Relaxed structures: P6422 TaSi2(10-10) on Cmce BaB2Se6(001)

4 cells of TaSi2(10-10) on 3 of BaB2Se6(001), with [0001] along [1-10]; the film is strained by +4.8% and −0.5% in the plane and −0.8% along its normal. The learned potential PET-MAD placed the film on the substrate, for up to three pairs of terminations. DFT then relaxed up to 6 Å on each side of the interface, with the rest of the substrate held and the rest of the film rigid, and the same atoms of each slab alone.

The interface (24 B, 12 Ba, 72 Se, 72 Si and 36 Ta atoms), relaxed in r2SCAN+rVV10:
216
Lattice="6.8294 0 0 0.6461 19.0756 0 0 0 44.8" pbc="T T F"
Se 4.136 3.942 6.73
Se 6.627 10.3 6.73
Se 2.29 16.659 6.73
Se 3.715 0.757 7.095
Se 0.425 3.172 7.089
Se 6.207 7.116 7.095
Se 2.917 9.531 7.089
Se 1.869 13.474 7.095
Se 5.408 15.889 7.089
B 3.567 2.515 8.098
B 5.671 3.95 8.097
B 6.059 8.874 8.098
B 1.333 10.308 8.097
B 1.722 15.233 8.098
B 3.825 16.667 8.097
Ba 6.807 0.021 8.464
Ba 2.469 6.38 8.464
Ba 4.961 12.739 8.464
Se 1.799 2.913 9.018
Se 5.94 5.74 9.022
Se 4.29 9.272 9.018
Se 1.602 12.099 9.022
Se 6.782 15.63 9.018
Se 4.094 18.457 9.022
Se 4.979 2.708 9.625
Se 0.642 9.066 9.625
Se 3.134 15.425 9.625
Se 2.931 5.715 11.856
Se 5.423 12.073 11.856
Se 1.085 18.432 11.856
Se 1.148 2.506 12.32
Se 6.569 6.204 12.32
Se 3.64 8.864 12.32
Se 2.232 12.562 12.32
Se 6.132 15.223 12.32
Se 4.723 18.921 12.32
B 1.059 0.723 13.294
Ba 4.661 3.179 13.294
B 1.433 5.636 13.294
B 3.551 7.081 13.294
Ba 0.323 9.538 13.294
B 3.925 11.995 13.294
B 6.043 13.44 13.294
Ba 2.815 15.896 13.294
B 6.416 18.353 13.294
Se 2.752 0.155 14.268
Se 1.344 3.853 14.268
Se 5.244 6.513 14.268
Se 3.836 10.211 14.268
Se 0.906 12.872 14.268
Se 6.327 16.57 14.268
Se 6.39 0.644 14.733
Se 2.053 7.002 14.733
Se 4.544 13.361 14.733
Se 4.221 3.823 17.005
Se 6.713 10.182 17.005
Se 2.376 16.54 17.005
Se 3.512 0.673 17.469
Se 0.583 3.334 17.469
Se 6.004 7.032 17.469
Se 3.075 9.693 17.469
Se 1.667 13.39 17.469
Se 5.567 16.051 17.469
Ba 0 0 18.444
B 3.602 2.457 18.444
B 5.72 3.902 18.444
Ba 2.492 6.359 18.444
B 6.093 8.815 18.444
B 1.382 10.26 18.444
Ba 4.984 12.717 18.444
B 1.756 15.174 18.444
B 3.874 16.619 18.444
Se 1.909 3.025 19.418
Se 5.809 5.685 19.418
Se 4.4 9.383 19.418
Se 1.471 12.044 19.418
Se 6.892 15.742 19.418
Se 3.963 18.402 19.418
Se 5.1 2.535 19.882
Se 0.762 8.894 19.882
Se 3.254 15.252 19.882
Se 3.142 6.205 21.738
Ba 2.661 1.319 22.421
Se 6.109 10.962 22.523
Se 2.726 10.69 22.613
Se 1.595 17.218 22.57
Se 0.673 4.12 22.674
Se 4.979 16.985 22.66
Se 6.096 0.815 22.936
Se 2.988 13.681 23.024
B 2.243 5.265 23.135
B 0.871 10.228 23.251
B 6.694 17.943 23.586
Ba 6.419 14.187 23.683
Ba 4.463 8.234 23.93
B 3.262 16.983 23.89
B 3.027 12.017 24.178
Se 5.029 2.436 24.389
B 6.738 3.542 24.5
Se 0.953 8.665 24.511
Se 3.031 5.42 24.928
Se 3.194 15.172 24.954
Se 6.412 5.466 25.288
Se 3.664 18.456 25.253
Se 1.364 2.337 25.398
Se 4.702 11.877 25.389
Se 1.407 11.997 25.444
Se 6.954 17.528 25.537
Ta 1.534 4.566 26.933
Ta 1.54 9.514 26.887
Ta 1.751 14.116 27.01
Ta 1.7 18.999 26.956
Si 3.681 8.291 27.489
Si 3.982 12.876 27.48
Si 6.374 15.201 27.46
Si 5.777 1.113 27.626
Si 6.112 5.723 27.613
Si 3.933 17.782 27.601
Si 3.707 3.484 27.659
Si 6.228 10.558 27.703
Si 1.514 7.046 27.949
Si 1.804 16.538 28.078
Si 1.312 2.266 28.17
Si 1.707 11.785 28.178
Ta 6.064 8.188 28.834
Ta 4.076 15.309 28.8
Ta 3.493 1.003 28.892
Ta 5.95 3.473 28.932
Ta 3.694 5.826 28.909
Ta 3.862 10.555 28.95
Ta 6.287 12.948 28.929
Ta 6.389 17.759 28.863
Si 1.559 9.372 29.627
Si 1.43 4.623 29.666
Si 1.755 14.159 29.655
Si 1.844 18.925 29.666
Si 3.781 8.227 30.25
Si 6.342 15.304 30.248
Si 5.839 1.005 30.262
Si 3.615 3.476 30.277
Si 6.005 5.783 30.297
Si 6.189 10.534 30.29
Si 3.963 12.977 30.276
Si 4.112 17.78 30.277
Ta 1.483 7.008 30.885
Ta 1.651 11.769 30.94
Ta 1.813 16.535 30.896
Ta 1.318 2.235 30.967
Si 4.067 15.29 31.531
Si 6.393 17.787 31.545
Si 3.561 0.983 31.562
Si 5.906 3.483 31.576
Si 3.723 5.755 31.573
Si 6.063 8.246 31.553
Si 3.885 10.513 31.585
Si 6.237 13.024 31.58
Si 1.399 4.624 32.24
Si 1.56 9.373 32.234
Si 1.731 14.158 32.236
Si 1.891 18.922 32.242
Ta 5.836 1.044 32.986
Ta 3.639 3.42 32.985
Ta 5.998 5.813 32.986
Ta 3.8 8.189 32.985
Ta 6.159 10.582 32.986
Ta 3.962 12.958 32.985
Ta 6.321 15.351 32.986
Ta 4.123 17.727 32.985
Si 1.326 2.23 33.721
Si 1.488 6.999 33.721
Si 1.649 11.768 33.721
Si 1.811 16.537 33.721
Si 3.545 1.078 34.348
Si 5.937 3.383 34.344
Si 3.706 5.847 34.348
Si 6.099 8.152 34.344
Si 3.868 10.616 34.348
Si 6.26 12.921 34.344
Si 4.029 15.384 34.348
Si 6.422 17.69 34.344
Ta 1.402 4.616 34.974
Ta 1.564 9.385 34.974
Ta 1.725 14.154 34.974
Ta 1.887 18.923 34.974
Si 5.808 1.122 35.604
Si 3.671 3.344 35.602
Si 5.969 5.891 35.604
Si 3.833 8.113 35.602
Si 6.131 10.659 35.604
Si 3.994 12.882 35.602
Si 6.293 15.428 35.604
Si 4.156 17.651 35.602
Si 1.322 2.227 36.359
Si 1.484 6.996 36.359
Si 1.645 11.765 36.359
Si 1.807 16.534 36.359
Ta 3.545 0.978 37.036
Ta 5.935 3.486 37.033
Ta 3.706 5.747 37.036
Ta 6.096 8.255 37.033
Ta 3.867 10.516 37.036
Ta 6.258 13.024 37.033
Ta 4.029 15.285 37.036
Ta 6.419 17.793 37.033
Si 1.403 4.616 37.675
Si 1.564 9.385 37.675
Si 1.726 14.154 37.675
Si 1.887 18.923 37.675
Si 6.028 1.193 38.128
Si 3.46 3.271 38.127
Si 6.189 5.962 38.128
Si 3.621 8.04 38.127
Si 6.351 10.73 38.128
Si 3.783 12.809 38.127
Si 6.513 15.499 38.128
Si 3.944 17.578 38.127

The strained slab of P6422 TaSi2(10-10) alone (72 Si and 36 Ta atoms), relaxed in r2SCAN+rVV10:
108
Lattice="6.8294 0 0 0.6461 19.0756 0 0 0 24" pbc="T T F"
Ta 1.418 4.618 6.476
Ta 1.58 9.387 6.476
Ta 1.741 14.156 6.476
Ta 1.903 18.925 6.476
Si 5.907 0.995 6.873
Si 3.599 3.474 6.872
Si 6.068 5.764 6.873
Si 3.761 8.243 6.872
Si 6.23 10.533 6.873
Si 3.922 13.012 6.872
Si 6.391 15.302 6.873
Si 4.084 17.781 6.872
Si 1.337 2.233 7.473
Si 1.499 7.002 7.473
Si 1.66 11.771 7.473
Si 1.822 16.54 7.473
Ta 3.562 1.027 8.217
Ta 5.943 3.442 8.217
Ta 3.723 5.795 8.217
Ta 6.104 8.211 8.217
Ta 3.885 10.564 8.217
Ta 6.266 12.98 8.217
Ta 4.046 15.333 8.217
Ta 6.427 17.748 8.217
Si 1.419 4.618 9.044
Si 1.58 9.387 9.044
Si 1.742 14.155 9.044
Si 1.903 18.924 9.044
Si 5.858 1.001 9.604
Si 3.646 3.466 9.603
Si 6.02 5.77 9.604
Si 3.807 8.235 9.603
Si 6.181 10.539 9.604
Si 3.969 13.004 9.603
Si 6.343 15.308 9.604
Si 4.13 17.773 9.603
Ta 1.337 2.233 10.284
Ta 1.499 7.002 10.284
Ta 1.661 11.771 10.284
Ta 1.822 16.54 10.284
Si 3.588 0.981 10.912
Si 5.916 3.484 10.912
Si 3.75 5.75 10.912
Si 6.078 8.253 10.912
Si 3.911 10.519 10.912
Si 6.239 13.022 10.912
Si 4.073 15.288 10.912
Si 6.401 17.79 10.912
Si 1.418 4.617 11.603
Si 1.58 9.386 11.603
Si 1.741 14.155 11.603
Si 1.903 18.923 11.603
Ta 5.851 1.044 12.34
Ta 3.653 3.42 12.338
Ta 6.012 5.813 12.34
Ta 3.815 8.189 12.338
Ta 6.174 10.582 12.34
Ta 3.976 12.958 12.338
Ta 6.335 15.351 12.34
Ta 4.138 17.727 12.338
Si 1.341 2.23 13.074
Si 1.502 6.999 13.074
Si 1.664 11.768 13.074
Si 1.825 16.537 13.074
Si 3.559 1.078 13.701
Si 5.952 3.383 13.698
Si 3.721 5.847 13.701
Si 6.113 8.152 13.698
Si 3.882 10.616 13.701
Si 6.275 12.921 13.698
Si 4.044 15.384 13.701
Si 6.436 17.69 13.698
Ta 1.417 4.616 14.328
Ta 1.578 9.385 14.328
Ta 1.74 14.154 14.328
Ta 1.901 18.923 14.328
Si 5.822 1.122 14.958
Si 3.686 3.344 14.956
Si 5.984 5.891 14.958
Si 3.847 8.113 14.956
Si 6.145 10.659 14.958
Si 4.009 12.882 14.956
Si 6.307 15.428 14.958
Si 4.17 17.651 14.956
Si 1.337 2.227 15.712
Si 1.498 6.996 15.712
Si 1.66 11.765 15.712
Si 1.821 16.534 15.712
Ta 3.559 0.978 16.389
Ta 5.949 3.486 16.387
Ta 3.72 5.747 16.389
Ta 6.111 8.255 16.387
Ta 3.882 10.516 16.389
Ta 6.272 13.024 16.387
Ta 4.043 15.285 16.389
Ta 6.434 17.793 16.387
Si 1.417 4.616 17.028
Si 1.579 9.385 17.028
Si 1.74 14.154 17.028
Si 1.902 18.923 17.028
Si 6.042 1.193 17.482
Si 3.474 3.271 17.481
Si 6.204 5.962 17.482
Si 3.636 8.04 17.481
Si 6.365 10.73 17.482
Si 3.797 12.809 17.481
Si 6.527 15.499 17.482
Si 3.959 17.578 17.481

The interface (24 B, 12 Ba, 72 Se, 72 Si and 36 Ta atoms), relaxed in r2SCAN+rVV10:
216
Lattice="6.8294 0 0 0.6461 19.0756 0 0 0 44.8" pbc="T T F"
Se 4.136 3.942 6.646
Se 6.627 10.3 6.646
Se 2.29 16.659 6.646
Se 3.715 0.757 7.011
Se 0.425 3.172 7.005
Se 6.207 7.116 7.011
Se 2.917 9.531 7.005
Se 1.869 13.474 7.011
Se 5.408 15.889 7.005
B 3.567 2.515 8.014
B 5.671 3.95 8.013
B 6.059 8.874 8.014
B 1.333 10.308 8.013
B 1.722 15.233 8.014
B 3.825 16.667 8.013
Ba 6.807 0.021 8.38
Ba 2.469 6.38 8.38
Ba 4.961 12.739 8.38
Se 1.799 2.913 8.934
Se 5.94 5.74 8.938
Se 4.29 9.272 8.934
Se 1.602 12.099 8.938
Se 6.782 15.63 8.934
Se 4.094 18.457 8.938
Se 4.979 2.708 9.541
Se 0.642 9.066 9.541
Se 3.134 15.425 9.541
Se 2.931 5.715 11.772
Se 5.423 12.073 11.772
Se 1.085 18.432 11.772
Se 1.148 2.506 12.236
Se 6.569 6.204 12.236
Se 3.64 8.864 12.236
Se 2.232 12.562 12.236
Se 6.132 15.223 12.236
Se 4.723 18.921 12.236
B 1.059 0.723 13.21
Ba 4.661 3.179 13.21
B 1.433 5.636 13.21
B 3.551 7.081 13.21
Ba 0.323 9.538 13.21
B 3.925 11.995 13.21
B 6.043 13.44 13.21
Ba 2.815 15.896 13.21
B 6.416 18.353 13.21
Se 2.752 0.155 14.185
Se 1.344 3.853 14.185
Se 5.244 6.513 14.185
Se 3.836 10.211 14.185
Se 0.906 12.872 14.185
Se 6.327 16.57 14.185
Se 6.39 0.644 14.649
Se 2.053 7.002 14.649
Se 4.544 13.361 14.649
Se 4.221 3.823 16.921
Se 6.713 10.182 16.921
Se 2.376 16.54 16.921
Se 3.512 0.673 17.386
Se 0.583 3.334 17.386
Se 6.004 7.032 17.386
Se 3.075 9.693 17.386
Se 1.667 13.39 17.386
Se 5.567 16.051 17.386
Ba 0 0 18.36
B 3.602 2.457 18.36
B 5.72 3.902 18.36
Ba 2.492 6.359 18.36
B 6.093 8.815 18.36
B 1.382 10.26 18.36
Ba 4.984 12.717 18.36
B 1.756 15.174 18.36
B 3.874 16.619 18.36
Se 1.909 3.025 19.334
Se 5.809 5.685 19.334
Se 4.4 9.383 19.334
Se 1.471 12.044 19.334
Se 6.892 15.742 19.334
Se 3.963 18.402 19.334
Se 5.1 2.535 19.798
Se 0.762 8.894 19.798
Se 3.254 15.252 19.798
Se 1.205 18.294 22.138
Se 2.964 5.638 22.245
Se 5.87 12.21 22.358
Se 2.486 12.332 22.401
Se 1.757 2.379 22.466
Se 3.993 8.81 22.474
Se 6.703 6.204 22.657
Se 4.958 18.747 22.664
Se 6.226 15.166 22.887
Ba 4.986 3.202 23.193
Ba 0.725 9.61 23.206
Ba 2.823 15.649 23.246
B 1.411 0.683 23.389
B 4.114 11.898 23.407
B 3.679 7.096 23.506
B 6.638 18.276 23.65
B 1.496 5.67 23.744
B 6.312 13.454 23.961
Se 4.199 10.127 24.441
Se 5.252 6.439 24.625
Se 3.531 18.927 24.556
Se 6.647 0.795 24.815
Se 6.546 16.617 24.839
Se 2.176 7.241 24.902
Se 1.208 4.027 24.953
Se 4.54 13.245 25.019
Se 1.159 13.247 25.131
Si 0.402 0.186 27.115
Si 0.711 4.878 27.095
Si 4.892 7.477 27.129
Si 4.657 2.718 27.25
Si 0.721 9.672 27.191
Si 4.89 12.319 27.227
Si 0.854 14.472 27.177
Si 5.175 17.029 27.185
Si 2.514 1.455 27.648
Si 3.021 15.763 27.634
Si 2.736 6.214 27.666
Si 2.845 10.96 27.688
Ta 4.986 5.038 28.327
Ta 5.097 9.806 28.324
Ta 0.591 12.143 28.328
Ta 0.778 16.945 28.335
Ta 4.777 0.276 28.363
Ta 0.289 2.624 28.4
Ta 0.474 7.355 28.367
Ta 5.281 14.589 28.405
Si 2.926 13.358 28.938
Si 2.611 3.86 28.993
Si 2.796 8.569 29.003
Si 3.096 18.148 29.035
Si 5.019 7.44 29.73
Si 0.556 9.743 29.725
Si 0.211 0.216 29.754
Si 4.834 2.687 29.753
Si 0.394 4.99 29.76
Si 5.198 12.215 29.788
Si 0.707 14.507 29.77
Si 5.338 17 29.751
Ta 2.528 1.454 30.384
Ta 2.707 6.214 30.423
Ta 2.862 10.981 30.389
Ta 3.018 15.742 30.356
Si 4.772 0.207 31.025
Si 0.3 2.696 31.029
Si 4.944 4.963 31.019
Si 0.469 7.463 31.025
Si 5.103 9.73 31
Si 0.634 12.223 31.03
Si 5.257 14.512 31.035
Si 0.785 16.995 31.008
Si 2.622 3.832 31.663
Si 2.78 8.602 31.664
Si 2.944 13.368 31.654
Si 3.104 18.135 31.65
Ta 0.222 0.258 32.434
Ta 4.854 2.634 32.433
Ta 0.384 5.027 32.434
Ta 5.016 7.403 32.433
Ta 0.545 9.796 32.434
Ta 5.177 12.172 32.433
Ta 0.707 14.565 32.434
Ta 5.339 16.941 32.433
Si 2.541 1.446 33.163
Si 2.703 6.215 33.163
Si 2.864 10.984 33.163
Si 3.026 15.753 33.163
Si 4.777 0.3 33.817
Si 0.302 2.59 33.816
Si 4.939 5.069 33.817
Si 0.464 7.358 33.816
Si 5.1 9.838 33.817
Si 0.625 12.127 33.816
Si 5.261 14.606 33.817
Si 0.787 16.896 33.816
Ta 2.618 3.83 34.436
Ta 2.78 8.599 34.436
Ta 2.941 13.368 34.436
Ta 3.103 18.136 34.436
Si 0.222 0.311 35.125
Si 4.853 2.579 35.125
Si 0.384 5.08 35.125
Si 5.015 7.347 35.125
Si 0.545 9.848 35.125
Si 5.176 12.116 35.125
Si 0.707 14.617 35.125
Si 5.338 16.885 35.125
Si 2.537 1.444 35.658
Si 2.698 6.213 35.658
Si 2.86 10.982 35.658
Si 3.021 15.751 35.658
Ta 4.783 0.242 36.514
Ta 0.292 2.65 36.509
Ta 4.944 5.011 36.514
Ta 0.453 7.419 36.509
Ta 5.106 9.78 36.514
Ta 0.615 12.188 36.509
Ta 5.267 14.549 36.514
Ta 0.776 16.957 36.509
Si 2.619 3.819 37.226
Si 2.78 8.588 37.226
Si 2.942 13.357 37.226
Si 3.103 18.126 37.226
Si 0.27 0.372 37.876
Si 4.852 2.513 37.894
Si 0.431 5.141 37.876
Si 5.013 7.281 37.894
Si 0.593 9.909 37.876
Si 5.175 12.05 37.894
Si 0.754 14.678 37.876
Si 5.336 16.819 37.894
Ta 2.565 1.434 38.218
Ta 2.726 6.203 38.218
Ta 2.888 10.972 38.218
Ta 3.049 15.741 38.218

The strained slab of P6422 TaSi2(10-10) alone (72 Si and 36 Ta atoms), relaxed in r2SCAN+rVV10:
108
Lattice="6.8294 0 0 0.6461 19.0756 0 0 0 24" pbc="T T F"
Si 0.453 0.169 6.45
Si 4.628 2.747 6.45
Si 0.615 4.938 6.45
Si 4.789 7.516 6.45
Si 0.776 9.707 6.45
Si 4.951 12.284 6.45
Si 0.938 14.476 6.45
Si 5.112 17.053 6.45
Si 2.54 1.459 6.908
Si 2.702 6.228 6.908
Si 2.863 10.997 6.908
Si 3.025 15.766 6.908
Ta 4.779 0.289 7.566
Ta 0.3 2.627 7.565
Ta 4.941 5.058 7.566
Ta 0.461 7.396 7.565
Ta 5.102 9.827 7.566
Ta 0.623 12.165 7.565
Ta 5.264 14.596 7.566
Ta 0.784 16.934 7.565
Si 2.62 3.844 8.257
Si 2.781 8.613 8.257
Si 2.943 13.382 8.257
Si 3.105 18.151 8.257
Si 0.222 0.231 8.964
Si 4.856 2.687 8.963
Si 0.384 5 8.964
Si 5.018 7.456 8.963
Si 0.545 9.769 8.964
Si 5.179 12.225 8.963
Si 0.707 14.538 8.964
Si 5.341 16.994 8.963
Ta 2.54 1.46 9.63
Ta 2.701 6.229 9.63
Ta 2.863 10.998 9.63
Ta 3.024 15.767 9.63
Si 4.77 0.21 10.242
Si 0.309 2.71 10.242
Si 4.931 4.979 10.242
Si 0.47 7.479 10.242
Si 5.093 9.748 10.242
Si 0.632 12.248 10.242
Si 5.254 14.517 10.242
Si 0.794 17.017 10.242
Si 2.619 3.845 10.897
Si 2.781 8.614 10.897
Si 2.942 13.383 10.897
Si 3.104 18.151 10.897
Ta 0.223 0.273 11.657
Ta 4.855 2.649 11.656
Ta 0.385 5.042 11.657
Ta 5.016 7.418 11.656
Ta 0.546 9.81 11.657
Ta 5.178 12.186 11.656
Ta 0.708 14.579 11.657
Ta 5.339 16.955 11.656
Si 2.542 1.461 12.386
Si 2.703 6.23 12.386
Si 2.865 10.998 12.386
Si 3.026 15.767 12.386
Si 4.778 0.314 13.04
Si 0.303 2.604 13.039
Si 4.939 5.083 13.04
Si 0.464 7.373 13.039
Si 5.101 9.852 13.04
Si 0.626 12.142 13.039
Si 5.262 14.621 13.04
Si 0.787 16.91 13.039
Ta 2.619 3.844 13.66
Ta 2.781 8.613 13.66
Ta 2.942 13.382 13.66
Ta 3.104 18.151 13.66
Si 0.223 0.325 14.348
Si 4.854 2.593 14.348
Si 0.385 5.094 14.348
Si 5.016 7.362 14.348
Si 0.546 9.863 14.348
Si 5.177 12.131 14.348
Si 0.708 14.632 14.348
Si 5.339 16.899 14.348
Si 2.537 1.458 14.881
Si 2.699 6.227 14.881
Si 2.861 10.996 14.881
Si 3.022 15.765 14.881
Ta 4.783 0.256 15.737
Ta 0.292 2.664 15.732
Ta 4.945 5.025 15.737
Ta 0.454 7.433 15.732
Ta 5.106 9.794 15.737
Ta 0.616 12.202 15.732
Ta 5.268 14.563 15.737
Ta 0.777 16.971 15.732
Si 2.619 3.833 16.449
Si 2.781 8.602 16.449
Si 2.942 13.371 16.449
Si 3.104 18.14 16.449
Si 0.27 0.386 17.099
Si 4.852 2.527 17.117
Si 0.432 5.155 17.099
Si 5.014 7.296 17.117
Si 0.593 9.924 17.099
Si 5.175 12.065 17.117
Si 0.755 14.693 17.099
Si 5.337 16.834 17.117
Ta 2.565 1.448 17.442
Ta 2.727 6.217 17.442
Ta 2.888 10.986 17.442
Ta 3.05 15.755 17.442
